Relaxed point defects in Pb4HfTi3O12 (I4mm)

Each is one defect in a periodic cell, named by the atoms that it adds and removes. Nearby atoms may have rearranged, and its site needn't be the most stable one. Unless it was free, the lattice is the bulk crystal's, which may come from another functional.

One interstitial Pb atom (Hf4O48Pb17Ti12, charge +2), relaxed in r2SCAN:
81
Lattice="-7.8724 7.8724 0 7.8724 7.8724 0 0 7.8724 -8.5682" pbc="T T T"
Ti 3.943 15.749 -8.387
Ti -3.896 11.784 -8.304
Ti 3.933 11.836 -8.328
Hf -0.011 7.869 -8.226
Ti -0.087 11.857 -8.225
Hf 0.015 15.745 -8.226
Ti -0.146 19.619 -8.167
O 1.974 11.755 -8.087
O -5.807 15.747 -8.063
Ti -3.8 15.758 -8.09
O 1.982 19.7 -8.061
O -0.018 9.911 -7.972
O -1.984 11.813 -7.953
O 3.931 13.757 -8.046
O 5.841 15.727 -8.031
O 2.034 15.763 -7.964
O 3.967 17.727 -8.032
O 0.003 21.569 -7.984
O -0.015 13.725 -7.909
O -3.908 13.756 -7.914
O -3.903 17.741 -7.888
O -0.038 17.757 -7.862
O -2.015 19.684 -7.93
O -1.966 15.742 -7.692
Pb -2.014 9.873 -6.413
Pb 2.049 9.934 -6.379
Pb -5.82 13.687 -6.395
Pb 5.824 13.755 -6.403
Pb 2.047 17.73 -6.362
Pb -2.003 13.75 -6.259
Pb 2.047 13.77 -6.348
Pb -2.029 17.729 -6.23
O 4.053 15.735 -6.087
O 0.01 7.867 -5.982
O -4.006 11.759 -5.952
O -0.102 15.732 -5.953
O 0.04 11.808 -5.94
O 3.827 11.887 -5.92
O -3.966 15.747 -5.87
O 0.014 19.701 -5.936
Ti -3.822 7.886 -4.333
O 1.951 15.771 -4.331
Ti -0.042 3.956 -4.161
Ti -0.011 7.876 -4.195
Ti -0.027 11.801 -4.169
Ti 0.052 15.746 -4.201
Ti 3.969 7.875 -4.081
Hf -3.927 11.766 -3.997
Hf 3.927 11.868 -3.965
O -1.934 7.86 -3.866
O 0.012 5.927 -3.796
O -0.002 9.818 -3.819
O -1.906 11.804 -3.772
O 5.954 11.842 -3.77
O -0.034 13.778 -3.786
O -2 15.748 -3.775
O -0.046 17.73 -3.788
O 1.939 7.875 -3.737
O -3.928 9.707 -3.743
O 3.904 9.801 -3.727
O -5.993 11.841 -3.658
O -3.971 13.823 -3.721
O 3.917 13.936 -3.708
O 1.865 11.764 -3.634
Pb 1.921 6.085 -2.178
Pb 1.924 9.614 -2.167
Pb 6.018 9.748 -2.164
Pb -1.844 13.876 -2.17
Pb -1.893 6.022 -2.121
Pb -1.883 9.751 -2.122
Pb -5.58 7.773 -2.025
Pb -6.103 10.574 -1.75
O -0.114 15.753 -1.655
O -0.085 7.888 -1.636
O 3.874 7.883 -1.609
O -3.975 11.749 -1.589
O 3.91 11.851 -1.575
Pb 1.744 12.918 -1.636
O -0.072 3.989 -1.49
O -0.12 11.708 -1.444
O -3.411 7.898 -1.286

One interstitial Pb atom (Hf4O48Pb17Ti12, charge +3, atomic moments summing to 0.9 μB), loosely relaxed in r2SCAN:
81
Lattice="-7.8724 7.8724 0 7.8724 7.8724 0 0 7.8724 -8.5682" pbc="T T T"
Ti 3.87 11.84 -8.398
Ti 3.947 15.764 -8.38
Ti 0.022 11.838 -8.341
Hf -0.014 7.875 -8.23
Ti -3.787 11.796 -8.24
Ti -3.849 15.822 -8.179
Hf 0.018 15.767 -8.235
O 3.885 13.781 -8.06
O -0.004 9.919 -7.965
O -1.922 11.837 -8.022
O 1.975 11.788 -8.04
O 0.018 13.738 -7.996
O -3.921 13.787 -8.005
O 5.847 15.707 -8.026
O -5.814 15.759 -8.039
O 2.04 15.851 -7.987
O 4.022 17.729 -7.984
Ti -0.276 19.635 -8.007
O 0.07 21.561 -8.043
O -3.919 17.766 -7.894
O 2.008 19.624 -7.939
O -2.093 19.716 -7.874
O -1.995 15.769 -7.841
O -0.065 17.771 -7.771
Pb -1.961 9.885 -6.405
Pb 2.024 9.947 -6.371
Pb -5.813 13.728 -6.421
Pb 2.045 13.744 -6.37
Pb -1.964 13.762 -6.359
Pb 2.051 17.741 -6.382
Pb 5.711 13.802 -6.344
Pb -2.104 17.713 -6.213
O 0.012 7.851 -5.985
O -3.876 11.846 -6.021
O 3.996 15.717 -6.002
O 0.034 11.857 -5.947
O 3.823 11.939 -5.87
O -0.023 15.719 -5.913
O -3.928 15.76 -5.899
O -0.071 19.773 -5.924
Ti -0.005 7.897 -4.197
Ti -3.823 7.952 -4.244
Ti -0.016 11.83 -4.19
Ti -0.058 4.002 -4.141
Ti 3.981 7.881 -4.113
Hf -3.895 11.829 -4.062
Ti -0.006 15.747 -4.145
O 1.984 15.931 -3.974
O -1.934 7.819 -3.854
O -0.061 9.825 -3.86
Hf 3.907 11.884 -3.926
O 1.963 7.883 -3.778
O -3.835 9.804 -3.83
O 0.013 13.814 -3.758
O -1.958 15.77 -3.77
O -0.06 17.791 -3.78
O 0.026 5.942 -3.743
O 3.962 9.805 -3.74
O 1.852 11.731 -3.662
O -5.961 11.844 -3.747
O -1.881 11.878 -3.729
O 5.943 11.913 -3.699
O -3.934 13.862 -3.71
O 3.868 13.954 -3.623
Pb 1.922 5.97 -2.181
Pb -1.851 13.841 -2.151
Pb -1.888 6.044 -2.125
Pb 1.969 9.434 -2.141
Pb -1.857 9.816 -2.134
Pb 5.969 9.804 -2.146
Pb -6.092 10.221 -2.105
Pb 2.204 15.044 -2.003
O 0 15.823 -1.677
O 0.057 3.933 -1.578
O 3.872 7.935 -1.604
O -0.017 7.958 -1.645
O -3.985 11.776 -1.628
O 3.943 11.788 -1.545
Pb 1.699 12.45 -1.474
O -3.709 8.028 -1.444
O -0.294 11.628 -1.34

O in place of one Hf atom (Hf3O49Pb16Ti12, charge +2), loosely relaxed in r2SCAN:
80
Lattice="-7.8724 7.8724 0 7.8724 7.8724 0 0 7.8724 -8.5682" pbc="T T T"
Ti 3.924 11.848 -8.46
Ti 0.036 11.893 -8.489
Ti -3.865 15.614 -8.541
O 7.264 15.764 -8.485
Ti -3.904 11.741 -8.391
Ti -0.043 19.652 -8.375
O 2.013 12.104 -8.275
Hf -0.029 15.738 -8.306
Ti 3.879 15.712 -8.28
O 3.915 17.654 -8.167
O -4.067 17.758 -8.154
O -3.789 13.736 -8.101
O 2.025 15.598 -8.119
O -5.684 15.677 -8.073
O 2.016 19.661 -8.148
O -1.895 11.687 -7.994
O -0.125 13.72 -7.963
O 0.056 17.74 -8.009
O 4.106 13.737 -7.854
O -2.056 15.853 -7.937
O -2.029 19.571 -7.898
O 0.318 10.142 -7.78
O 6.05 15.813 -7.765
O -0.042 21.414 -7.819
Pb 2.103 9.566 -6.727
Pb -6.006 13.896 -6.578
Pb -2.01 13.617 -6.452
Pb 2.065 17.863 -6.45
Pb 2.01 13.603 -6.402
Pb 6.028 13.655 -6.4
Pb -2.061 17.724 -6.404
Pb -1.57 9.978 -6.303
O -3.94 11.737 -6.063
O 0.005 15.732 -5.995
O 3.937 15.807 -5.976
O 3.327 11.33 -5.852
O 0.061 19.533 -5.841
O 0.515 8.266 -5.683
O 0.059 11.89 -5.682
O -4.21 16.08 -5.74
Ti -3.865 7.868 -4.207
Ti -0.007 15.761 -4.231
Ti 0.006 3.928 -4.086
Hf -3.954 11.797 -4.123
Ti 3.888 7.917 -3.981
Hf 3.835 11.756 -3.952
O 0.036 5.926 -3.866
O -1.934 7.883 -3.905
Ti 0.11 7.942 -3.941
O 5.906 11.762 -3.861
Ti 0.002 11.856 -3.91
O 3.867 13.805 -3.892
O -3.955 13.845 -3.78
O -3.972 9.775 -3.719
O -5.953 11.749 -3.66
O -1.946 11.831 -3.735
O 1.895 15.746 -3.734
O -1.976 15.762 -3.749
O -0.021 17.647 -3.67
O -0.016 9.884 -3.569
O -0.036 13.873 -3.617
O 2.008 7.901 -3.456
O 3.908 9.771 -3.424
O 1.873 11.855 -3.395
Pb -1.905 5.963 -2.254
Pb -5.904 9.758 -2.212
Pb -2.045 13.802 -2.21
Pb 1.943 5.893 -2.086
Pb -1.949 9.807 -2.13
Pb 5.917 9.89 -2.149
Pb 1.927 13.897 -2.1
Pb 1.897 9.858 -1.914
O -0.09 3.96 -1.697
O -3.85 7.763 -1.749
O -0.117 7.82 -1.704
O -3.811 11.958 -1.674
O 4.045 11.833 -1.638
O -0.187 11.862 -1.585
O 4.118 7.653 -1.472
O -0.787 15.705 -1.212

O in place of one Hf atom (Hf3O49Pb16Ti12, charge +4), loosely relaxed in r2SCAN:
80
Lattice="-7.8724 7.8724 0 7.8724 7.8724 0 0 7.8724 -8.5682" pbc="T T T"
Ti -3.803 15.583 -8.551
Ti -3.97 11.712 -8.393
Ti 3.993 11.943 -8.394
O 2.041 12.175 -8.343
Hf -0.032 15.741 -8.345
O 3.679 17.692 -8.279
Ti -0.094 19.667 -8.319
Ti 3.932 15.744 -8.222
O -4.029 17.85 -8.224
O 1.984 19.882 -8.166
O -3.68 13.725 -8.087
O 2.006 15.556 -8.137
O 0.102 17.799 -8.146
O 0.468 10.087 -8.04
O -1.858 11.502 -7.952
O -0.228 13.715 -8.032
O -5.593 15.667 -8.028
O -2.032 15.938 -7.963
O -1.987 19.67 -7.865
O -0.074 21.741 -7.804
O 4.08 13.793 -7.678
O 5.616 16.043 -7.31
Pb 2.183 9.598 -6.767
Pb -1.198 9.823 -6.65
Pb -5.84 13.844 -6.529
Pb -1.967 13.505 -6.427
Pb 2.06 13.794 -6.352
Pb -2.112 17.761 -6.388
Pb 2.022 17.793 -6.421
Pb 5.92 13.958 -6.16
O -3.954 11.705 -6.101
O 0.069 15.76 -6.021
O 0.087 19.721 -5.954
O 3.384 11.286 -5.86
O 3.497 15.79 -5.776
O -4.149 16.133 -5.775
O 0.357 8.531 -5.674
O -0.124 11.535 -5.715
Ti -0.006 3.995 -4.178
Hf -3.99 11.773 -4.176
Ti -0.012 15.759 -4.244
Ti -4.037 7.859 -4.044
O -1.949 7.942 -3.978
Ti 3.834 7.957 -4.014
O 0.001 5.978 -3.925
Hf 3.839 11.736 -3.938
O 5.926 11.747 -3.89
Ti -0.033 11.752 -3.898
O 3.932 13.775 -3.92
Ti -0.047 7.95 -3.849
O -3.924 13.859 -3.834
O 0.008 17.657 -3.774
O -5.966 11.807 -3.698
O -1.988 11.871 -3.671
O -0.09 13.798 -3.731
O -1.946 15.739 -3.733
O -4.016 9.809 -3.624
O 1.849 15.697 -3.575
O 1.999 7.939 -3.536
O 1.843 11.811 -3.459
O 3.97 9.751 -3.376
O -0.081 9.926 -3.405
Pb -2.092 13.811 -2.385
Pb -1.967 5.858 -2.199
Pb -6.005 9.794 -2.171
Pb 1.975 5.923 -2.122
Pb 5.976 9.789 -2.106
Pb -2.076 9.838 -2.033
Pb 1.85 13.777 -2.024
Pb 1.901 9.826 -1.906
O -0.065 4.035 -1.758
O -3.799 7.737 -1.77
O -0.117 7.812 -1.763
O 4.05 11.858 -1.641
O -3.665 12.214 -1.603
O -0.241 12.023 -1.501
O 4.314 7.533 -1.397
O -0.352 14.861 -1.33
Ti 0.171 4.076 -0.009
O -0.314 15.085 -0.003

O in place of one Hf atom (Hf3O49Pb16Ti12, charge -2, atomic moments summing to 1.7 μB), loosely relaxed in r2SCAN:
80
Lattice="-7.8724 7.8724 0 7.8724 7.8724 0 0 7.8724 -8.5682" pbc="T T T"
Ti -3.936 11.804 -8.367
Ti 0.003 11.805 -8.41
Ti 3.938 11.811 -8.355
Ti -3.942 15.743 -8.408
Ti 3.911 15.743 -8.387
Ti 0.003 19.657 -8.385
Hf -0.009 15.741 -8.248
O -1.989 11.837 -8.064
O 1.97 11.842 -8.073
O -3.914 13.761 -8.062
O -3.914 17.722 -8.069
O 3.889 17.722 -8.07
O 1.974 19.642 -8.068
O 3.9 13.758 -8.043
O -5.733 15.73 -7.952
O 2.004 15.733 -7.951
O -1.993 19.652 -8.043
O -0.019 10.018 -7.943
O -0.025 13.72 -7.946
O -2.03 15.737 -7.938
O -0.024 17.754 -7.944
O 5.675 15.75 -7.836
O 0 21.424 -7.84
Pb 1.812 9.675 -6.579
Pb -1.819 9.713 -6.535
Pb -2.058 13.68 -6.451
Pb -6.021 13.912 -6.546
Pb 6.023 13.89 -6.507
Pb 2.059 13.667 -6.439
Pb -2.076 17.798 -6.441
Pb 2.069 17.805 -6.448
O -3.957 11.793 -6.021
O 3.908 11.799 -5.998
O -0.017 15.73 -5.91
O 0.005 11.888 -5.773
O -3.88 15.766 -5.776
O 3.829 15.753 -5.78
O -0.009 19.595 -5.786
O -0.003 7.888 -5.728
Hf -3.936 11.812 -4.097
Hf 3.934 11.811 -4.069
Ti 0.006 15.755 -4.146
Ti 0.004 3.905 -4.04
Ti -3.965 7.876 -4.032
Ti -0.003 7.871 -3.967
Ti 3.961 7.884 -4.027
Ti 0.009 11.837 -4.023
O -0.003 5.897 -3.683
O -1.981 7.877 -3.682
O 1.981 7.876 -3.671
O -3.954 9.809 -3.663
O -0.002 9.861 -3.669
O -5.94 11.799 -3.662
O -1.93 11.837 -3.666
O 5.943 11.787 -3.661
O -3.917 13.82 -3.67
O 3.905 13.821 -3.66
O 1.928 15.755 -3.664
O 0.001 17.681 -3.677
O 3.95 9.802 -3.642
O 1.924 11.833 -3.638
O -0.003 13.835 -3.618
O -1.917 15.75 -3.624
Pb -1.928 5.944 -2.116
Pb 1.941 5.951 -2.113
Pb -1.914 9.807 -2.105
Pb 1.936 9.811 -2.091
Pb -5.826 9.915 -2.078
Pb 5.891 9.894 -2.097
Pb -2.028 13.724 -2.125
Pb 2.01 13.768 -2.094
O -0.012 3.939 -1.628
O -3.942 7.876 -1.626
O -0.018 7.865 -1.649
O 3.925 7.856 -1.605
O -3.938 11.814 -1.609
O -0.026 11.808 -1.603
O 3.933 11.811 -1.615
O 0.198 15.982 -1.649
O -0.382 15.358 -0.739

O in place of one Hf atom (Hf3O49Pb16Ti12, charge -4), loosely relaxed in r2SCAN:
80
Lattice="-7.8724 7.8724 0 7.8724 7.8724 0 0 7.8724 -8.5682" pbc="T T T"
Ti -3.929 11.804 -8.359
Ti 0.015 11.828 -8.37
Ti 3.942 11.813 -8.359
Ti 3.951 15.745 -8.396
Ti 0.014 19.66 -8.373
Ti -3.916 15.747 -8.316
Hf 0.004 15.743 -8.212
O -1.985 11.831 -8.03
O 1.983 11.856 -8.034
O -3.919 13.75 -8.021
O 3.921 13.77 -8.033
O 2.03 15.741 -7.963
O -3.92 17.737 -8.021
O 3.916 17.716 -8.037
O 1.983 19.634 -8.032
O -1.985 19.654 -8.032
O 0.003 10.037 -7.926
O -0.019 13.728 -7.908
O -2.016 15.744 -7.884
O 5.733 15.744 -7.922
O -0.015 17.76 -7.909
O 0.003 21.451 -7.93
O -5.688 15.742 -7.833
Pb -1.802 9.698 -6.539
Pb 1.834 9.715 -6.514
Pb -6.037 13.896 -6.515
Pb 6.069 13.915 -6.542
Pb -2.052 13.654 -6.394
Pb 2.098 13.699 -6.405
Pb -2.05 17.836 -6.394
Pb 2.095 17.791 -6.409
O -3.939 11.795 -5.951
O 3.936 11.822 -5.95
O 0.057 15.745 -5.916
O -0.033 11.851 -5.796
O -3.945 15.746 -5.814
O 3.833 15.742 -5.773
O -0.032 19.638 -5.796
O -0.021 7.873 -5.71
Ti 3.963 7.873 -4.056
Ti -0.026 15.743 -4.111
Ti 0.006 3.902 -4.036
Ti -3.973 7.872 -4.013
Hf -3.943 11.799 -4.007
Ti 0.007 11.845 -4.035
Hf 3.93 11.818 -4.005
Ti -0.009 7.872 -3.938
O -1.97 15.741 -3.893
O -3.95 9.785 -3.652
O 1.91 11.719 -3.689
O -5.962 11.895 -3.687
O 0.023 13.768 -3.715
O 3.923 13.831 -3.652
O 0.022 17.722 -3.712
O -0.027 5.917 -3.636
O -1.999 7.872 -3.64
O 1.958 7.873 -3.649
O -0.029 9.825 -3.637
O 3.953 9.784 -3.646
O -1.92 11.795 -3.649
O 5.954 11.822 -3.648
O -3.923 13.833 -3.647
O 1.924 15.745 -3.628
Pb -1.929 5.932 -2.108
Pb 1.931 5.919 -2.126
Pb -1.926 9.817 -2.11
Pb 1.93 9.829 -2.128
Pb 5.962 9.796 -2.01
Pb -1.918 13.826 -2.013
O -0.48 15.743 -2.045
Pb -5.983 9.696 -1.939
Pb 1.893 13.934 -1.931
O -0.011 3.953 -1.592
O -0.039 7.872 -1.615
O 4.02 7.871 -1.618
O -3.934 11.828 -1.585
O -0.012 11.784 -1.595
O 3.94 11.79 -1.585
O -4.005 7.868 -1.549
O 0.639 15.75 -1.107

O in place of one Hf atom (Hf3O49Pb16Ti12, charge -6), loosely relaxed in r2SCAN:
80
Lattice="-7.8724 7.8724 0 7.8724 7.8724 0 0 7.8724 -8.5682" pbc="T T T"
Ti -3.916 11.808 -8.455
Ti 3.935 15.75 -8.411
Ti 0.014 19.674 -8.404
Ti 0.017 11.844 -8.283
Ti -3.907 15.74 -8.27
Ti 3.926 11.765 -8.202
Hf 0.007 15.741 -8.202
O -2.017 11.884 -8.069
O -3.888 13.724 -8.051
O 3.905 13.782 -8.026
O 2.035 15.78 -8.004
O 5.763 15.763 -7.973
O 3.927 17.73 -8.011
O -0.006 17.778 -8.006
O -1.976 19.674 -8.03
O 1.982 19.653 -8.009
O 0.024 21.504 -7.966
O 1.949 11.787 -7.943
O -3.96 17.697 -7.945
O -0.209 10.066 -7.801
O 0.001 13.734 -7.836
O -5.695 15.541 -7.796
O -2.011 15.744 -7.838
Pb 1.681 9.553 -6.539
Pb 6.096 13.96 -6.536
Pb -1.969 9.791 -6.403
Pb -5.925 13.748 -6.417
Pb -2.058 13.66 -6.37
Pb 2.025 17.753 -6.416
Pb 2.103 13.736 -6.312
Pb -1.957 17.767 -6.29
O 3.953 11.87 -5.964
O 0.155 15.938 -6.024
O -3.872 11.872 -5.923
O -4.079 15.595 -5.854
O -0.169 11.653 -5.833
O 3.849 15.69 -5.801
O -0.05 19.586 -5.81
O -0.071 7.858 -5.698
O 0.158 13.767 -4.336
O -1.977 15.931 -4.339
Ti -0.031 15.705 -4.16
Ti 4.055 7.898 -4.108
Ti 0.028 11.928 -4.092
Ti -0.043 3.853 -4.029
Ti -4.02 7.824 -4.018
Hf -3.907 11.831 -3.998
Hf 3.927 11.798 -3.988
Ti -0.027 7.847 -3.911
O -3.761 9.805 -3.787
O 3.808 9.76 -3.793
O 1.886 11.693 -3.777
O -5.935 11.994 -3.791
O 5.954 11.825 -3.706
O 3.953 13.825 -3.691
O 1.971 15.823 -3.712
O 0.085 17.723 -3.703
O -0.056 5.877 -3.612
O -2 7.822 -3.594
O 1.91 7.808 -3.634
O -0.056 9.781 -3.608
O -1.885 11.899 -3.58
O -3.826 13.864 -3.597
O -0.61 15.149 -2.415
Pb 1.962 9.827 -2.212
Pb -1.983 5.879 -2.127
Pb 1.888 5.954 -2.142
Pb -1.918 9.754 -2.129
Pb -5.788 9.96 -2.097
Pb -2.142 13.597 -1.765
O 3.901 11.764 -1.662
O -0.06 7.802 -1.608
O 3.988 7.87 -1.618
O -0.009 11.87 -1.61
O 0.07 3.931 -1.513
O -3.963 7.942 -1.498
O -3.944 11.805 -1.468
Pb 6.602 9.312 -1.414
Pb 1.429 14.482 -1.398
O -7.083 8.67 -0.994

O in place of one Hf atom (Hf3O49Pb16Ti12, charge +1, atomic moments summing to 0.9 μB), loosely relaxed in r2SCAN:
80
Lattice="-7.8724 7.8724 0 7.8724 7.8724 0 0 7.8724 -8.5682" pbc="T T T"
Ti 3.907 11.826 -8.478
Ti 0.04 11.899 -8.468
Ti -3.866 15.611 -8.532
O 7.374 15.809 -8.499
Ti -3.909 11.75 -8.381
Ti -0.034 19.645 -8.368
O 2.014 12.126 -8.258
Hf -0.031 15.742 -8.3
Ti 3.875 15.722 -8.324
O -3.784 13.736 -8.089
O 2.023 15.613 -8.122
O -5.678 15.664 -8.051
O -4.08 17.748 -8.145
O 3.932 17.663 -8.142
O 2.018 19.652 -8.121
O -1.893 11.69 -7.993
O -0.13 13.729 -7.954
O 0.049 17.737 -7.986
O 4.122 13.757 -7.929
O 6.086 15.826 -7.886
O -2.06 15.859 -7.931
O -2.038 19.567 -7.924
O -0.046 21.406 -7.828
O 0.339 10.168 -7.739
Pb 2.11 9.551 -6.702
Pb -6.019 13.889 -6.567
Pb -2.01 13.608 -6.429
Pb 2.019 13.618 -6.407
Pb 6.018 13.688 -6.443
Pb -2.058 17.736 -6.405
Pb 2.082 17.852 -6.434
Pb -1.594 9.947 -6.321
O -3.929 11.745 -6.047
O -0.002 15.724 -5.991
O 3.954 15.792 -5.98
O 3.333 11.339 -5.852
O 0.043 19.528 -5.843
O 0.502 8.234 -5.696
O 0.041 11.924 -5.684
O -4.215 16.077 -5.722
Ti -3.873 7.865 -4.209
Ti -0.026 15.756 -4.226
Ti -0.009 3.905 -4.091
Hf -3.953 11.803 -4.102
Ti 3.915 7.91 -3.952
O 0.028 5.916 -3.85
O -1.945 7.879 -3.887
Ti 0.12 7.94 -3.946
Hf 3.834 11.753 -3.948
O 5.9 11.766 -3.852
Ti -0.013 11.874 -3.917
O 3.866 13.806 -3.882
O -3.992 13.842 -3.771
O -1.993 15.769 -3.787
O -3.982 9.766 -3.734
O -5.967 11.734 -3.68
O -1.949 11.806 -3.728
O 1.894 15.743 -3.74
O -0.029 17.641 -3.677
O -0.016 9.877 -3.587
O -0.038 13.875 -3.61
O 1.985 7.901 -3.456
O 3.883 9.779 -3.432
O 1.867 11.861 -3.416
Pb -1.906 5.965 -2.264
Pb -5.913 9.75 -2.206
Pb 1.92 5.878 -2.116
Pb -1.949 9.794 -2.149
Pb 5.897 9.891 -2.101
Pb -2.028 13.785 -2.104
Pb 1.922 13.902 -2.104
Pb 1.894 9.863 -1.931
O -0.077 3.949 -1.675
O -3.856 7.766 -1.736
O -0.132 7.825 -1.698
O -3.885 11.866 -1.688
O -0.154 11.832 -1.576
O 4.015 11.84 -1.624
O 4.057 7.741 -1.518
O -0.53 15.755 -1.238

O in place of one Hf atom (Hf3O49Pb16Ti12, charge +3, atomic moments summing to 0.9 μB), loosely relaxed in r2SCAN:
80
Lattice="-7.8724 7.8724 0 7.8724 7.8724 0 0 7.8724 -8.5682" pbc="T T T"
O -0.272 22.964 -8.56
Ti 0.088 11.888 -8.503
Ti -3.821 15.625 -8.549
Ti -3.924 11.734 -8.405
Ti 3.97 11.908 -8.419
O 2.022 12.089 -8.307
Hf -0.03 15.745 -8.329
Ti 3.942 15.716 -8.28
O 3.721 17.693 -8.291
Ti -0.092 19.663 -8.303
O -4.035 17.813 -8.181
O 1.961 19.865 -8.168
O -3.744 13.758 -8.073
O 2.004 15.585 -8.129
O 0.084 17.8 -8.143
O -1.919 11.624 -7.999
O -0.171 13.723 -8.009
O -5.617 15.694 -8.035
O 0.318 10.065 -7.919
O -2.039 15.908 -7.931
O -2.009 19.666 -7.848
O -0.079 21.746 -7.806
O 4.034 13.75 -7.737
O 5.655 15.936 -7.537
Pb 2.088 9.609 -6.746
Pb -1.974 13.555 -6.455
Pb -5.827 13.862 -6.527
Pb 2.065 17.789 -6.462
Pb -1.455 9.831 -6.436
Pb 2.013 13.721 -6.397
Pb -2.165 17.762 -6.38
Pb 5.862 13.952 -6.231
O -3.99 11.715 -6.099
O 0.059 15.763 -6.016
O 0.084 19.719 -5.957
O 3.373 11.271 -5.83
O 3.62 15.814 -5.806
O 0.093 11.764 -5.748
O -4.196 16.141 -5.733
O 0.453 8.392 -5.649
Ti -0.005 3.994 -4.185
Hf -3.981 11.778 -4.171
Ti 0.001 15.773 -4.245
Ti -4.003 7.861 -4.065
O -1.93 7.93 -3.959
Ti 3.837 7.951 -3.977
Ti 0.019 11.809 -3.98
O 0.021 5.947 -3.882
Ti 0.019 7.953 -3.904
Hf 3.853 11.74 -3.924
O 5.936 11.74 -3.885
O 3.948 13.781 -3.913
O -3.928 13.849 -3.842
O 0.01 17.654 -3.754
O -5.964 11.788 -3.682
O -1.958 11.885 -3.741
O -0.072 13.828 -3.691
O -1.938 15.73 -3.732
O -4.001 9.812 -3.632
O 1.876 15.708 -3.611
O 2.009 7.919 -3.461
O -0.041 9.933 -3.486
O 3.965 9.754 -3.354
O 1.867 11.84 -3.42
Pb -2.071 13.783 -2.406
Pb -1.93 5.903 -2.223
Pb -5.991 9.804 -2.18
Pb 1.938 5.894 -2.092
Pb -1.996 9.82 -2.099
Pb 5.99 9.802 -2.089
Pb 1.875 13.793 -2.017
Pb 1.874 9.851 -1.898
O -3.802 7.754 -1.765
O -0.082 3.977 -1.7
O -0.121 7.833 -1.734
O 4.049 11.881 -1.647
O -3.672 12.165 -1.632
O 4.292 7.489 -1.469
O -0.281 12.035 -1.483
O -0.346 14.883 -1.314

O in place of one Hf atom (Hf3O49Pb16Ti12, charge -1, atomic moments summing to 0.9 μB), loosely relaxed in r2SCAN:
80
Lattice="-7.8724 7.8724 0 7.8724 7.8724 0 0 7.8724 -8.5682" pbc="T T T"
Ti -3.942 11.799 -8.37
Ti 0.011 11.817 -8.414
Ti 3.934 11.807 -8.359
Ti -3.932 15.744 -8.416
Ti 3.894 15.741 -8.385
Ti -0.001 19.652 -8.385
Hf -0.015 15.737 -8.252
O 1.969 11.843 -8.075
O -3.915 13.756 -8.054
O -3.916 17.721 -8.08
O 3.885 17.72 -8.069
O 1.973 19.653 -8.053
O -0.015 10.013 -7.965
O -1.992 11.814 -8.043
O 3.909 13.76 -8.042
O -5.736 15.724 -7.965
O 1.998 15.718 -7.951
O -0.028 17.752 -7.952
O -1.993 19.657 -8.036
O -0.035 13.716 -7.94
O -2.035 15.739 -7.932
O 5.662 15.749 -7.815
O -0.009 21.426 -7.844
Pb -1.805 9.725 -6.601
Pb 1.811 9.67 -6.574
Pb -6.016 13.911 -6.602
Pb 2.075 13.679 -6.45
Pb 6.029 13.889 -6.491
Pb -2.072 17.808 -6.456
Pb -2.055 13.683 -6.444
Pb 2.068 17.807 -6.424
O -3.957 11.791 -6.009
O 3.912 11.801 -6.002
O -0.015 15.741 -5.91
O -0.007 11.871 -5.773
O 3.805 15.747 -5.782
O -3.885 15.764 -5.774
O -0.017 19.579 -5.787
O -0.003 7.916 -5.746
Hf -3.936 11.81 -4.076
Hf 3.932 11.808 -4.066
Ti 0.007 15.753 -4.146
Ti 0.003 3.909 -4.036
Ti -3.964 7.877 -4.031
Ti 0.002 7.881 -3.972
Ti 3.967 7.882 -4.022
Ti 0.008 11.84 -4.019
O -0.005 5.9 -3.705
O -1.98 7.875 -3.694
O 1.975 7.878 -3.664
O -3.954 9.805 -3.657
O -0.001 9.856 -3.659
O -5.944 11.803 -3.654
O -1.927 11.837 -3.655
O 5.944 11.781 -3.663
O -3.914 13.824 -3.662
O 3.905 13.82 -3.667
O 1.93 15.757 -3.655
O 0.013 17.68 -3.659
O 3.952 9.8 -3.631
O 1.924 11.829 -3.632
O 0 13.831 -3.625
O -1.916 15.751 -3.623
Pb -1.919 5.948 -2.126
Pb 1.935 5.962 -2.128
Pb -1.909 9.803 -2.121
Pb 1.936 9.809 -2.092
Pb -5.838 9.904 -2.085
Pb 5.895 9.892 -2.107
Pb -2.024 13.722 -2.104
Pb 2.019 13.77 -2.102
O -0.032 7.854 -1.655
O -0.02 3.958 -1.631
O 3.918 7.845 -1.603
O -3.924 7.863 -1.635
O -3.931 11.83 -1.606
O -0.034 11.806 -1.602
O 3.929 11.813 -1.612
O 0.241 15.965 -1.619
O -0.38 15.398 -0.692
